Relaxed point defects in AgSbSO2F6 (P21/c)

Each is one defect in a periodic cell, named by the atoms that it adds and removes. Nearby atoms may have rearranged, and its site needn't be the most stable one. Unless it was free, the lattice is the bulk crystal's, which may come from another functional.

One F vacancy (Ag8F47O16S8Sb8, net moment 1 μB), relaxed in r2SCAN:
87
Lattice="7.5349 -8.0991 0.0187 -7.5349 -8.0991 -0.0187 22.4151 0 -10.9672" pbc="T T T"
F 21.755 -6.509 -10.914
F 19.096 -5.882 -10.896
F 26.705 -5.744 -10.753
Ag 20.639 -10.251 -10.598
Ag 20.619 -2.04 -10.6
F 21.116 -12.384 -9.654
F 12.365 -8.026 -9.68
F 19.97 -8.005 -9.592
Sb 20.445 -6.159 -9.586
F 20.893 -4.321 -9.646
Sb 20.554 -14.267 -9.539
O 16.548 -12.52 -9.4
O 16.643 -4.379 -9.395
O 24.389 -7.483 -9.287
O 16.581 -7.477 -9.195
S 17.087 -8.638 -8.495
S 17.104 -0.559 -8.504
F 14.521 -9.873 -8.269
F 19.47 -10.558 -8.19
F 11.934 -10.409 -8.202
F 22.015 -9.831 -8.2
F 21.732 -6.44 -8.223
F 19.166 -5.847 -8.207
F 11.759 -5.767 -8.078
S 16.662 -12.753 -7.979
S 16.561 -4.563 -7.966
O 16.786 -11.568 -7.161
O 16.877 -3.415 -7.152
O 17.164 -8.516 -7.059
O 9.688 -8.435 -7.1
Sb 13.254 -10.129 -6.874
F 12.918 -8.256 -6.879
Sb 13.215 -2.116 -6.855
F 13.64 -11.99 -6.826
F 20.203 -8.404 -6.763
F 13.772 -3.942 -6.841
Ag 12.946 -14.217 -5.865
Ag 12.876 -6.056 -5.781
F 14.594 -9.862 -5.559
F 10.485 -13.766 -5.49
F 11.933 -10.371 -5.531
F 6.991 -9.872 -5.545
F 11.921 -2.544 -5.529
F 7.889 -6.352 -5.423
F 15.385 -6.348 -5.412
F 10.491 -5.573 -5.416
Ag 9.464 -10.07 -5.122
Ag 9.497 -2.037 -5.115
F 8.718 -12.289 -4.159
F 2.167 -7.856 -4.215
F 9.757 -7.821 -4.179
Sb 9.203 -14.129 -4.133
Sb 9.198 -6.012 -4.094
F 8.659 -4.187 -4.09
O 5.257 -7.699 -3.917
O 12.829 -7.739 -3.863
O 5.588 -4.612 -3.873
O 5.647 -12.742 -3.772
S 5.798 -11.55 -2.969
S 5.787 -3.45 -3.038
F 3.144 -10.438 -2.788
F 10.703 -10.425 -2.779
F 2.977 -5.707 -2.818
F 0.607 -9.74 -2.719
F 8.167 -9.742 -2.702
F 0.433 -6.37 -2.75
F 7.946 -6.408 -2.724
F 10.485 -5.685 -2.739
S 5.361 -15.619 -2.454
S 5.333 -7.502 -2.486
O -2.026 -8.703 -1.659
O 5.494 -8.703 -1.702
O 5.866 -3.703 -1.618
O 5.864 -11.764 -1.543
Sb 1.91 -10.06 -1.384
F 2.428 -8.228 -1.394
Sb 1.934 -1.984 -1.387
F 1.389 -11.88 -1.297
F 9.98 -8.25 -1.333
F 1.417 -3.807 -1.342
Ag 1.734 -14.144 -0.365
Ag 1.835 -6.029 -0.365
F -0.632 -14.654 -0.06
F -4.247 -10.432 -0.124
F 3.264 -10.383 -0.098
F 0.638 -9.66 -0.029
F 0.661 -1.616 -0.027
